Relaxed structures: C2/c Cu6Sn5(110) on P63/mmc Mg(10-11)

2 cells of Cu6Sn5(110) on 7 of Mg(10-11), with [001] along [1-543]; the film is strained by +2.6% and −1.1% in the plane and −0.4% along its normal. The learned potential PET-MAD placed the film on the substrate, for up to three pairs of terminations. DFT then relaxed up to 6 Å on each side of the interface, with the rest of the substrate held and the rest of the film rigid, and the same atoms of each slab alone.

The interface (48 Cu, 70 Mg and 40 Sn atoms), relaxed in r2SCAN+rVV10:
158
Lattice="-7.8544 5.9012 0 -6.2835 -11.8023 0 0 0 35.84" pbc="T T F"
Mg -6.28 -10.304 6.636
Mg -10.992 -4.403 6.636
Mg -7.851 -4.403 6.636
Mg -4.709 -4.403 6.636
Mg -9.421 1.499 6.636
Mg -6.28 1.499 6.636
Mg -3.138 1.499 6.636
Mg -9.422 -7.115 6.982
Mg -6.28 -7.115 6.982
Mg -10.992 -1.214 6.982
Mg -7.851 -1.214 6.982
Mg -4.709 -1.214 6.982
Mg -1.567 -1.214 6.982
Mg -6.28 4.687 6.982
Mg -7.851 -8.97 9.019
Mg -12.563 -3.069 9.019
Mg -9.421 -3.069 9.019
Mg -6.28 -3.069 9.019
Mg -3.138 -3.069 9.019
Mg -7.851 2.832 9.019
Mg -4.709 2.832 9.019
Mg -6.282 -11.716 9.439
Mg -10.995 -5.815 9.439
Mg -7.853 -5.815 9.439
Mg -4.712 -5.815 9.439
Mg -9.424 0.087 9.439
Mg -6.282 0.087 9.439
Mg -3.141 0.087 9.439
Mg -9.425 -7.667 11.446
Mg -6.284 -7.667 11.446
Mg -10.996 -1.765 11.446
Mg -7.854 -1.766 11.446
Mg -4.713 -1.766 11.446
Mg -1.571 -1.766 11.446
Mg -6.284 4.136 11.446
Mg -7.854 -10.408 11.849
Mg -12.567 -4.507 11.849
Mg -9.425 -4.507 11.849
Mg -6.284 -4.507 11.849
Mg -3.142 -4.507 11.849
Mg -7.854 1.394 11.849
Mg -4.713 1.394 11.849
Mg -10.956 -6.386 13.825
Mg -4.718 -6.324 13.839
Mg -7.836 5.475 13.821
Mg -7.853 -6.291 13.871
Mg -9.489 -0.527 13.943
Mg -6.186 -0.434 14.036
Mg -6.299 -9.017 14.109
Mg -4.744 -3.172 14.095
Mg -9.544 2.574 14.115
Mg -3.041 -0.36 14.195
Mg -11.054 -3.315 14.307
Mg -7.944 -3.092 14.276
Mg -9.392 -9.012 14.499
Mg -6.266 2.833 14.618
Mg -6.297 -4.667 16.085
Mg -7.87 0.79 16.147
Mg -9.482 -5.147 16.317
Mg -7.251 -10.534 16.395
Mg -12.522 -6.342 16.401
Mg -3.216 -5.099 16.42
Mg -8.796 4.026 16.394
Mg -4.777 -7.841 16.454
Mg -3.871 -2.065 16.63
Mg -4.824 0.927 16.738
Mg -7.591 -7.426 16.855
Mg -9.589 -2.233 16.903
Mg -6.741 -1.696 17.312
Mg -10.393 -7.972 17.514
Cu -6.617 2.957 17.738
Cu -2.599 -0.159 17.825
Cu -5.694 -6.028 18.118
Sn -11.892 -4.148 18.182
Cu -7.706 -4.105 18.301
Sn -8.945 1.814 18.465
Sn -8.352 -9.608 18.948
Sn -5.069 -3.654 18.859
Cu -6.662 0.596 18.887
Cu -5.927 -8.337 19.021
Cu -9.788 -5.396 19.026
Sn -11.355 -0.997 19.031
Sn -8.294 5.009 19.023
Cu -8.756 -0.831 19.059
Cu -12.004 -6.694 19.174
Cu -2.769 -2.284 19.182
Sn -4.341 -0.2 19.794
Sn -7.501 -6.255 19.945
Cu -9.8 -7.624 20.242
Cu -6.637 -1.708 20.158
Cu -5.763 -10.519 20.307
Cu -2.714 -4.603 20.42
Sn -5.807 2.698 20.373
Sn -8.983 -3.15 20.453
Cu -7.393 -8.651 21.199
Cu -4.31 -2.658 21.182
Cu -6.546 -4.023 21.27
Cu -3.398 1.88 21.309
Sn -11.223 -5.469 21.398
Sn -8.075 0.407 21.371
Cu -7.257 4.87 21.435
Cu -10.424 -1.027 21.457
Sn -4.825 -8.358 21.637
Sn -1.686 -2.416 21.688
Cu -6.663 -6.377 22.429
Cu -3.547 -0.47 22.392
Sn -1.155 0.799 22.448
Sn -4.328 -5.071 22.466
Cu -10.42 -3.267 22.745
Cu -7.252 2.626 22.695
Sn -6.044 -1.666 22.846
Sn -9.158 -7.581 22.877
Sn -7.975 -4.303 23.52
Sn -4.833 1.598 23.52
Cu -6.689 -8.617 23.655
Cu -3.548 -2.716 23.655
Sn -12.867 -6.78 23.989
Cu -10.498 -5.504 23.959
Sn -9.725 -0.879 23.989
Cu -7.356 0.397 23.959
Sn -12.325 -3.513 24.868
Sn -9.183 2.388 24.868
Cu -6.678 -10.855 25.035
Sn -5.82 -6.458 24.977
Cu -3.536 -4.954 25.035
Sn -2.679 -0.556 24.977
Cu -10.664 -7.84 25.086
Cu -7.522 -1.939 25.086
Cu -9.714 -3.28 25.214
Cu -6.572 2.622 25.214
Sn -8.241 -8.708 25.805
Sn -5.1 -2.807 25.805
Cu -7.338 -4.256 26.146
Cu -4.196 1.645 26.146
Cu -11.251 -1.281 26.254
Cu -8.109 4.62 26.254
Sn -9.63 -5.706 26.463
Sn -6.488 0.195 26.463
Cu -7.259 -6.591 27.204
Cu -5.058 -5.227 27.15
Cu -4.117 -0.69 27.204
Cu -1.916 0.674 27.15
Cu -11.215 -3.582 27.317
Cu -8.073 2.319 27.317
Sn -8.841 -2.393 27.602
Sn -5.699 3.509 27.602
Sn -13.534 -4.887 27.696
Sn -10.392 1.014 27.696
Cu -7.579 -8.925 28.345
Cu -4.437 -3.024 28.345
Sn -5.114 -7.721 28.355
Cu -11.292 -5.933 28.37
Sn -1.972 -1.82 28.355
Cu -8.15 -0.032 28.37
Sn -6.854 -4.336 28.912
Sn -3.713 1.565 28.912
Sn -8.977 -6.846 29.279
Sn -5.835 -0.945 29.279

The strained slab of C2/c Cu6Sn5(110) alone (48 Cu and 40 Sn atoms), relaxed in r2SCAN+rVV10:
88
Lattice="-7.8544 5.9012 0 -6.2835 -11.8023 0 0 0 25.6" pbc="T T F"
Sn -8.909 1.651 7.24
Sn -11.837 -4.246 7.405
Cu -2.54 0.02 7.434
Cu -6.699 2.967 7.447
Sn -11.254 -1.041 7.721
Sn -4.894 -3.504 7.832
Sn -8.033 -9.455 7.914
Sn -8.151 4.996 7.955
Cu -7.342 -4.017 8.186
Cu -2.607 -2.314 8.233
Cu -5.609 -8.321 8.297
Cu -11.866 -6.749 8.39
Sn -7.478 -6.544 8.441
Cu -9.707 -5.297 8.389
Cu -8.833 -0.695 8.447
Cu -6.764 0.663 8.422
Sn -4.456 -0.3 8.976
Cu -2.831 -4.614 9.312
Cu -6.7 -1.737 9.291
Cu -5.807 -10.547 9.413
Cu -9.713 -7.612 9.421
Cu -5.126 -5.919 9.404
Sn -9.185 -3.02 9.559
Sn -5.652 2.737 9.737
Cu -4.248 -2.628 10.32
Cu -7.412 -8.604 10.358
Cu -3.27 1.833 10.385
Cu -6.46 -3.934 10.505
Cu -10.529 -0.946 10.549
Sn -11.239 -5.436 10.567
Sn -8.264 0.567 10.606
Cu -7.248 4.894 10.562
Sn -1.647 -2.382 10.709
Sn -4.817 -8.377 10.815
Cu -6.681 -6.341 11.414
Cu -3.514 -0.44 11.529
Sn -1.106 0.8 11.553
Sn -4.246 -4.985 11.668
Cu -10.397 -3.219 11.907
Cu -7.258 2.684 11.885
Sn -9.096 -7.494 12.018
Sn -5.996 -1.595 11.963
Sn -7.953 -4.271 12.65
Sn -4.811 1.63 12.65
Cu -6.667 -8.586 12.785
Cu -3.525 -2.685 12.785
Sn -12.845 -6.749 13.119
Cu -10.476 -5.473 13.089
Sn -9.703 -0.848 13.119
Cu -7.334 0.428 13.089
Sn -12.303 -3.482 13.998
Sn -9.161 2.42 13.998
Sn -5.798 -6.426 14.107
Sn -2.656 -0.525 14.107
Cu -6.655 -10.823 14.165
Cu -10.642 -7.808 14.216
Cu -3.514 -4.922 14.165
Cu -7.5 -1.907 14.216
Cu -9.692 -3.248 14.345
Cu -6.55 2.653 14.345
Sn -8.219 -8.676 14.935
Sn -5.077 -2.775 14.935
Cu -7.316 -4.224 15.276
Cu -4.174 1.677 15.276
Cu -11.229 -1.25 15.384
Cu -8.087 4.651 15.384
Sn -9.608 -5.675 15.593
Sn -6.466 0.226 15.593
Cu -7.237 -6.559 16.335
Cu -5.035 -5.196 16.28
Cu -4.095 -0.658 16.335
Cu -1.894 0.706 16.28
Cu -11.192 -3.551 16.447
Cu -8.051 2.351 16.447
Sn -8.818 -2.361 16.732
Sn -5.677 3.54 16.732
Sn -13.512 -4.856 16.827
Sn -10.37 1.045 16.827
Cu -7.557 -8.894 17.475
Sn -5.092 -7.689 17.485
Cu -11.269 -5.901 17.5
Cu -4.415 -2.993 17.475
Sn -1.95 -1.788 17.485
Cu -8.128 0 17.5
Sn -6.832 -4.304 18.042
Sn -3.69 1.597 18.042
Sn -8.954 -6.814 18.409
Sn -5.812 -0.913 18.409

The interface (48 Cu, 70 Mg and 40 Sn atoms), relaxed in r2SCAN+rVV10:
158
Lattice="-7.8544 5.9012 0 -6.2835 -11.8023 0 0 0 35.84" pbc="T T F"
Mg -6.28 -10.304 6.671
Mg -10.992 -4.403 6.671
Mg -7.851 -4.403 6.671
Mg -4.709 -4.403 6.671
Mg -9.421 1.499 6.671
Mg -6.28 1.499 6.671
Mg -3.138 1.499 6.671
Mg -9.422 -7.115 7.016
Mg -6.28 -7.115 7.016
Mg -10.992 -1.214 7.016
Mg -7.851 -1.214 7.016
Mg -4.709 -1.214 7.016
Mg -1.567 -1.214 7.016
Mg -6.28 4.687 7.016
Mg -7.851 -8.97 9.053
Mg -12.563 -3.069 9.053
Mg -9.421 -3.069 9.053
Mg -6.28 -3.069 9.053
Mg -3.138 -3.069 9.053
Mg -7.851 2.832 9.053
Mg -4.709 2.832 9.053
Mg -6.282 -11.716 9.474
Mg -10.995 -5.815 9.474
Mg -7.853 -5.815 9.474
Mg -4.712 -5.815 9.474
Mg -9.424 0.087 9.474
Mg -6.282 0.087 9.474
Mg -3.141 0.087 9.474
Mg -9.425 -7.667 11.481
Mg -6.284 -7.667 11.481
Mg -10.996 -1.765 11.481
Mg -7.854 -1.766 11.481
Mg -4.713 -1.766 11.481
Mg -1.571 -1.766 11.481
Mg -6.284 4.136 11.481
Mg -7.854 -10.408 11.884
Mg -12.567 -4.507 11.884
Mg -9.425 -4.507 11.884
Mg -6.284 -4.507 11.884
Mg -3.142 -4.507 11.884
Mg -7.854 1.394 11.884
Mg -4.713 1.394 11.884
Mg -7.884 5.455 13.776
Mg -10.925 -6.357 13.88
Mg -7.814 -6.318 13.93
Mg -4.718 -6.303 13.867
Mg -9.466 -0.545 13.94
Mg -6.226 -0.443 13.99
Mg -3.136 -0.417 13.973
Mg -9.565 2.601 14.077
Mg -4.793 -3.167 14.247
Mg -6.262 -9.154 14.267
Mg -9.412 -9.032 14.368
Mg -11.015 -3.307 14.354
Mg -7.879 -3.144 14.366
Mg -6.253 2.91 14.555
Mg -7.848 0.855 16.088
Mg -12.638 -6.01 16.323
Mg -3.097 -4.909 16.322
Mg -1.605 0.95 16.278
Mg -8.595 3.944 16.294
Mg -4.697 -7.645 16.447
Mg -9.347 -5.08 16.371
Mg -6.241 -4.859 16.359
Mg -4.824 1.051 16.59
Mg -7.566 -7.671 16.694
Mg -3.625 -1.741 16.675
Mg -9.552 -2.089 16.879
Mg -6.607 -1.615 17.108
Mg -10.416 -7.816 17.337
Cu -6.527 3.034 17.631
Sn -11.801 -3.95 18.12
Cu -7.66 -3.718 18.349
Sn -8.864 1.972 18.406
Sn -4.949 -3.617 18.75
Sn -0.577 -0.55 18.783
Cu -6.582 0.701 18.752
Sn -8.277 -9.535 18.863
Cu -5.825 -8.113 18.903
Sn -3.632 -6.498 18.874
Cu -8.755 -0.673 18.945
Cu -12.057 -6.526 18.998
Cu -9.72 -5.178 19.009
Cu -2.672 -2.125 19.12
Sn -4.213 -0.067 19.55
Sn -7.338 -6.083 19.569
Cu -6.598 -1.56 19.979
Cu -9.734 -7.428 20.071
Cu -5.756 -10.326 20.16
Sn -5.778 2.901 20.23
Cu -2.667 -4.393 20.341
Sn -9.005 -2.915 20.404
Cu -7.385 -8.399 21.042
Cu -4.3 -2.461 21.039
Cu -6.533 -3.862 21.062
Cu -3.386 2.066 21.134
Sn -11.203 -5.318 21.243
Sn -8 0.568 21.214
Cu -7.238 5.067 21.23
Cu -10.4 -0.814 21.28
Sn -4.808 -8.141 21.476
Sn -1.652 -2.182 21.58
Cu -6.676 -6.174 22.219
Cu -3.546 -0.262 22.232
Sn -7.415 -10.799 22.287
Sn -4.322 -4.884 22.327
Cu -7.225 2.825 22.532
Cu -10.437 -3.071 22.605
Sn -9.148 -7.383 22.722
Sn -6.039 -1.492 22.691
Sn -7.965 -4.107 23.358
Sn -4.824 1.794 23.358
Cu -6.68 -8.422 23.493
Cu -3.538 -2.521 23.493
Sn -12.857 -6.584 23.826
Cu -10.488 -5.309 23.796
Sn -9.716 -0.683 23.826
Cu -7.347 0.593 23.796
Sn -12.283 -3.313 24.657
Sn -9.141 2.588 24.657
Sn -5.821 -6.274 24.78
Sn -2.679 -0.372 24.78
Cu -6.629 -10.632 24.883
Cu -10.653 -7.628 24.946
Cu -3.487 -4.73 24.883
Cu -7.511 -1.727 24.946
Cu -9.687 -3.08 25.071
Cu -6.545 2.821 25.071
Sn -8.216 -8.463 25.665
Sn -5.075 -2.562 25.665
Cu -7.33 -4.031 25.997
Cu -4.188 1.87 25.997
Cu -11.303 -1.091 26.059
Cu -8.162 4.81 26.059
Sn -9.595 -5.507 26.299
Sn -6.453 0.394 26.299
Cu -5.074 -4.96 26.831
Cu -1.932 0.941 26.831
Cu -7.209 -6.392 27.058
Cu -4.067 -0.49 27.058
Cu -11.214 -3.367 27.156
Cu -8.072 2.534 27.156
Sn -13.486 -4.706 27.546
Sn -8.864 -2.145 27.46
Sn -10.345 1.195 27.546
Sn -5.723 3.756 27.46
Cu -7.503 -8.693 28.244
Cu -11.23 -5.71 28.229
Cu -4.362 -2.791 28.244
Cu -8.088 0.191 28.229
Sn -5.043 -7.486 28.293
Sn -1.901 -1.585 28.293
Sn -6.907 -4.136 28.772
Sn -3.766 1.765 28.772
Sn -8.937 -6.636 29.132
Sn -5.796 -0.734 29.132
Cu -4.502 -5.115 29.191
Cu -1.36 0.786 29.191

The strained slab of C2/c Cu6Sn5(110) alone (48 Cu and 40 Sn atoms), relaxed in r2SCAN+rVV10:
88
Lattice="-7.8544 5.9012 0 -6.2835 -11.8023 0 0 0 25.6" pbc="T T F"
Sn -12.168 -4.169 7.184
Sn -9.026 1.734 7.184
Cu -10.144 -2.63 7.454
Cu -6.999 3.27 7.452
Sn -8.246 -9.536 7.946
Sn -5.106 -3.632 7.946
Sn -3.821 -6.511 7.988
Sn -0.677 -0.613 7.988
Cu -5.874 -8.146 8.227
Cu -2.732 -2.244 8.228
Cu -12.089 -6.524 8.335
Cu -9.897 -5.056 8.265
Cu -8.95 -0.621 8.335
Cu -6.755 0.845 8.265
Sn -7.408 -5.957 8.805
Sn -4.267 -0.055 8.804
Cu -9.774 -7.33 9.313
Cu -6.634 -1.429 9.312
Cu -5.882 -10.357 9.378
Cu -2.74 -4.454 9.378
Sn -8.844 -2.955 9.601
Sn -5.702 2.945 9.602
Cu -7.438 -8.354 10.228
Cu -4.296 -2.453 10.229
Cu -6.484 -3.816 10.34
Cu -3.342 2.085 10.34
Sn -11.33 -5.229 10.476
Cu -10.452 -0.839 10.499
Sn -8.188 0.672 10.476
Cu -7.31 5.062 10.5
Sn -4.822 -8.121 10.676
Sn -1.681 -2.22 10.677
Cu -6.688 -6.165 11.445
Cu -3.547 -0.264 11.445
Sn -7.453 -10.79 11.477
Sn -4.311 -4.888 11.477
Cu -10.409 -3.067 11.793
Cu -7.268 2.834 11.793
Sn -9.125 -7.329 11.928
Sn -5.984 -1.428 11.928
Sn -7.979 -4.109 12.567
Sn -4.837 1.792 12.567
Cu -6.693 -8.424 12.702
Cu -3.551 -2.523 12.702
Sn -12.871 -6.587 13.036
Cu -10.502 -5.311 13.006
Sn -9.729 -0.686 13.036
Cu -7.36 0.59 13.006
Sn -12.296 -3.315 13.866
Sn -9.154 2.586 13.866
Sn -5.834 -6.276 13.99
Sn -2.692 -0.375 13.99
Cu -6.642 -10.634 14.092
Cu -3.5 -4.733 14.092
Cu -10.666 -7.63 14.155
Cu -7.524 -1.729 14.155
Cu -9.7 -3.082 14.281
Cu -6.559 2.819 14.281
Sn -8.23 -8.465 14.875
Sn -5.088 -2.564 14.875
Cu -7.343 -4.033 15.207
Cu -4.201 1.868 15.207
Cu -11.317 -1.093 15.269
Cu -8.175 4.808 15.269
Sn -9.608 -5.51 15.509
Sn -6.466 0.392 15.509
Cu -5.087 -4.962 16.04
Cu -1.945 0.939 16.04
Cu -7.222 -6.394 16.267
Cu -4.08 -0.493 16.267
Cu -11.227 -3.37 16.365
Cu -8.085 2.531 16.365
Sn -8.877 -2.147 16.669
Sn -5.736 3.754 16.669
Sn -13.5 -4.708 16.755
Sn -10.358 1.193 16.755
Cu -11.243 -5.713 17.439
Cu -8.102 0.188 17.439
Cu -7.516 -8.695 17.453
Sn -5.056 -7.489 17.503
Cu -4.375 -2.794 17.453
Sn -1.914 -1.588 17.503
Sn -6.92 -4.138 17.982
Sn -3.779 1.763 17.982
Sn -8.951 -6.638 18.342
Sn -5.809 -0.737 18.342
Cu -4.515 -5.118 18.4
Cu -1.373 0.783 18.4

The interface (48 Cu, 70 Mg and 40 Sn atoms), relaxed in r2SCAN+rVV10:
158
Lattice="-7.8544 5.9012 0 -6.2835 -11.8023 0 0 0 35.84" pbc="T T F"
Mg -6.28 -10.304 6.607
Mg -10.992 -4.403 6.607
Mg -7.851 -4.403 6.607
Mg -4.709 -4.403 6.607
Mg -9.421 1.499 6.607
Mg -6.28 1.499 6.607
Mg -3.138 1.499 6.607
Mg -9.422 -7.115 6.953
Mg -6.28 -7.115 6.953
Mg -10.992 -1.214 6.953
Mg -7.851 -1.214 6.953
Mg -4.709 -1.214 6.953
Mg -1.567 -1.214 6.953
Mg -6.28 4.687 6.953
Mg -7.851 -8.97 8.99
Mg -12.563 -3.069 8.99
Mg -9.421 -3.069 8.99
Mg -6.28 -3.069 8.99
Mg -3.138 -3.069 8.99
Mg -7.851 2.832 8.99
Mg -4.709 2.832 8.99
Mg -6.282 -11.716 9.411
Mg -10.995 -5.815 9.411
Mg -7.853 -5.815 9.411
Mg -4.712 -5.815 9.411
Mg -9.424 0.087 9.411
Mg -6.282 0.087 9.411
Mg -3.141 0.087 9.411
Mg -9.425 -7.667 11.418
Mg -6.284 -7.667 11.418
Mg -10.996 -1.765 11.418
Mg -7.854 -1.766 11.418
Mg -4.713 -1.766 11.418
Mg -1.571 -1.766 11.418
Mg -6.284 4.136 11.418
Mg -7.854 -10.408 11.82
Mg -12.567 -4.507 11.82
Mg -9.425 -4.507 11.82
Mg -6.284 -4.507 11.82
Mg -3.142 -4.507 11.82
Mg -7.854 1.394 11.82
Mg -4.713 1.394 11.82
Mg -3.209 -0.46 13.717
Mg -4.728 -6.401 13.78
Mg -9.331 -0.499 13.818
Mg -7.861 5.419 13.827
Mg -10.953 -6.329 13.897
Mg -7.869 -6.278 13.888
Mg -6.267 -0.368 13.932
Mg -4.784 -3.237 14.133
Mg -9.507 -9.073 14.225
Mg -6.327 -9.066 14.193
Mg -9.364 2.73 14.209
Mg -10.924 -3.178 14.269
Mg -7.872 -3.177 14.319
Mg -6.292 2.799 14.403
Mg -3.005 -5.169 15.917
Mg -1.727 0.724 15.954
Mg -12.639 -5.016 16.084
Mg -6.206 -5.007 16.259
Mg -3.288 -1.978 16.293
Mg -4.731 0.957 16.448
Mg -4.594 -7.898 16.533
Mg -7.943 -7.717 16.524
Mg -7.863 1.019 16.47
Mg -9.468 -4.826 16.609
Mg -6.356 -1.809 16.635
Mg -11.029 -7.514 16.888
Mg -9.467 -1.686 17.173
Mg -7.819 4.292 17.198
Sn -6.737 -9.924 18.189
Sn -3.901 -4.097 18.255
Sn -5.992 -6.739 18.687
Cu -12.367 -5.332 18.688
Sn -2.65 -0.699 18.656
Cu -9.395 0.644 18.663
Sn -7.67 -3.432 18.902
Cu -5.228 -2.034 19.041
Cu -8.43 -8.006 19.125
Sn -4.457 2.44 19.058
Sn -7.079 -0.197 19.553
Sn -11.616 -2.866 19.669
Sn -10.211 -6.136 19.774
Sn -8.569 2.953 19.811
Cu -6.231 4.269 19.941
Cu -9.315 -1.571 20.026
Cu -5.495 -4.451 20.239
Cu -2.228 1.453 20.217
Cu -4.548 0.067 20.317
Cu -7.707 -5.8 20.35
Sn -6.057 -11.272 20.887
Sn -2.982 -5.368 20.896
Cu -6.13 2.019 21.131
Cu -9.226 -3.842 21.182
Cu -5.302 -6.8 21.256
Cu -2.145 -0.878 21.265
Sn -7.608 -8.245 21.627
Sn -4.493 -2.323 21.586
Cu -10.851 -1.9 22.114
Cu -7.707 4.006 22.135
Cu -5.184 -9.118 22.278
Cu -2.079 -3.208 22.27
Cu -9.198 -6.105 22.394
Cu -6.038 -0.197 22.39
Sn -11.406 -7.562 22.518
Sn -6.859 -4.594 22.486
Sn -8.255 -1.611 22.52
Sn -3.71 1.286 22.461
Cu -13.201 -5.549 23.439
Sn -10.828 -4.251 23.393
Cu -10.065 0.354 23.43
Sn -7.692 1.64 23.38
Cu -9.154 -8.318 23.742
Cu -6.012 -2.416 23.742
Sn -4.724 -6.726 23.876
Sn -1.582 -0.825 23.876
Sn -6.7 -9.378 24.5
Sn -3.558 -3.477 24.5
Cu -10.149 -1.878 24.657
Cu -7.007 4.024 24.657
Sn -8.411 -5.948 24.969
Cu -6.037 -4.669 25.006
Sn -5.269 -0.047 24.969
Cu -2.895 1.232 25.006
Sn -7.889 -2.713 25.804
Sn -4.747 3.188 25.804
Sn -12.317 -5.632 25.945
Sn -9.175 0.269 25.945
Cu -10.098 -4.099 25.982
Cu -6.956 1.802 25.982
Cu -6.247 -7.007 26.102
Cu -3.105 -1.105 26.102
Cu -8.427 -8.38 26.186
Cu -5.285 -2.479 26.186
Sn -11.718 -1.953 26.836
Sn -8.576 3.949 26.836
Cu -9.935 -6.42 27.122
Cu -6.793 -0.518 27.122
Cu -6.044 -9.35 27.157
Cu -2.902 -3.449 27.157
Sn -5.106 -4.876 27.56
Sn -1.964 1.025 27.56
Cu -11.706 -4.308 28.122
Cu -8.564 1.593 28.122
Cu -13.747 -5.771 28.162
Cu -10.605 0.13 28.162
Cu -10.007 -8.707 28.285
Cu -6.865 -2.806 28.285
Sn -7.612 -7.554 28.561
Sn -9.172 -4.223 28.598
Sn -4.47 -1.653 28.561
Sn -6.03 1.678 28.598
Cu -10.615 -2.179 29.112
Cu -7.473 3.722 29.112
Cu -6.969 -5.191 29.163
Cu -3.827 0.71 29.163
Sn -11.54 -6.744 29.287
Sn -8.398 -0.843 29.287

The strained slab of C2/c Cu6Sn5(110) alone (48 Cu and 40 Sn atoms), relaxed in r2SCAN+rVV10:
88
Lattice="-7.8544 5.9012 0 -6.2835 -11.8023 0 0 0 25.6" pbc="T T F"
Sn -6.858 -10.232 7.2
Sn -3.717 -4.331 7.199
Sn -5.821 -6.75 7.632
Sn -2.679 -0.849 7.632
Cu -8.2 -8.044 8.142
Cu -5.058 -2.143 8.142
Cu -12.362 -5.114 8.16
Sn -7.543 -3.303 8.192
Cu -9.221 0.787 8.159
Sn -4.402 2.598 8.192
Sn -10.13 -6.154 8.84
Sn -6.988 -0.253 8.84
Sn -11.68 -2.748 8.891
Sn -8.539 3.153 8.891
Cu -9.316 -1.531 9.193
Cu -6.175 4.37 9.193
Cu -7.635 -5.802 9.339
Cu -5.411 -4.456 9.259
Cu -4.494 0.099 9.338
Cu -2.27 1.445 9.259
Sn -6.184 -11.217 10.044
Sn -3.042 -5.315 10.044
Cu -9.263 -3.835 10.253
Cu -6.123 2.066 10.252
Cu -5.338 -6.768 10.352
Cu -2.197 -0.867 10.352
Sn -7.603 -8.22 10.672
Sn -4.461 -2.319 10.672
Cu -10.813 -1.873 11.27
Cu -7.671 4.027 11.271
Cu -5.171 -9.078 11.404
Cu -2.029 -3.176 11.404
Cu -9.127 -6.068 11.478
Sn -6.812 -4.592 11.516
Cu -5.986 -0.167 11.478
Sn -3.671 1.309 11.516
Sn -11.331 -7.52 11.609
Sn -8.19 -1.619 11.609
Cu -13.188 -5.553 12.527
Sn -10.821 -4.258 12.494
Cu -10.046 0.348 12.527
Sn -7.679 1.643 12.494
Cu -9.131 -8.314 12.841
Cu -5.989 -2.413 12.841
Sn -4.701 -6.723 12.976
Sn -1.559 -0.822 12.976
Sn -6.677 -9.375 13.6
Sn -3.535 -3.474 13.6
Cu -10.126 -1.874 13.757
Cu -6.984 4.027 13.757
Sn -8.388 -5.944 14.069
Cu -6.014 -4.666 14.106
Sn -5.246 -0.043 14.069
Cu -2.872 1.236 14.106
Sn -7.866 -2.71 14.904
Sn -4.724 3.192 14.904
Sn -12.294 -5.629 15.045
Sn -9.152 0.272 15.045
Cu -10.075 -4.096 15.082
Cu -6.933 1.806 15.082
Cu -6.224 -7.003 15.201
Cu -3.082 -1.102 15.201
Cu -8.404 -8.376 15.285
Cu -5.262 -2.475 15.285
Sn -11.695 -1.949 15.935
Sn -8.553 3.952 15.935
Cu -9.912 -6.416 16.222
Cu -6.77 -0.515 16.222
Cu -6.021 -9.346 16.256
Cu -2.879 -3.445 16.256
Sn -5.083 -4.873 16.66
Sn -1.941 1.029 16.66
Cu -11.683 -4.304 17.222
Cu -8.541 1.597 17.222
Cu -13.724 -5.767 17.262
Cu -10.582 0.134 17.262
Cu -9.984 -8.703 17.385
Cu -6.842 -2.802 17.385
Sn -7.588 -7.551 17.661
Sn -9.149 -4.22 17.698
Sn -4.447 -1.65 17.661
Sn -6.007 1.681 17.698
Cu -10.592 -2.176 18.212
Cu -7.45 3.726 18.212
Cu -6.945 -5.187 18.263
Cu -3.804 0.714 18.263
Sn -11.516 -6.74 18.387
Sn -8.375 -0.839 18.387
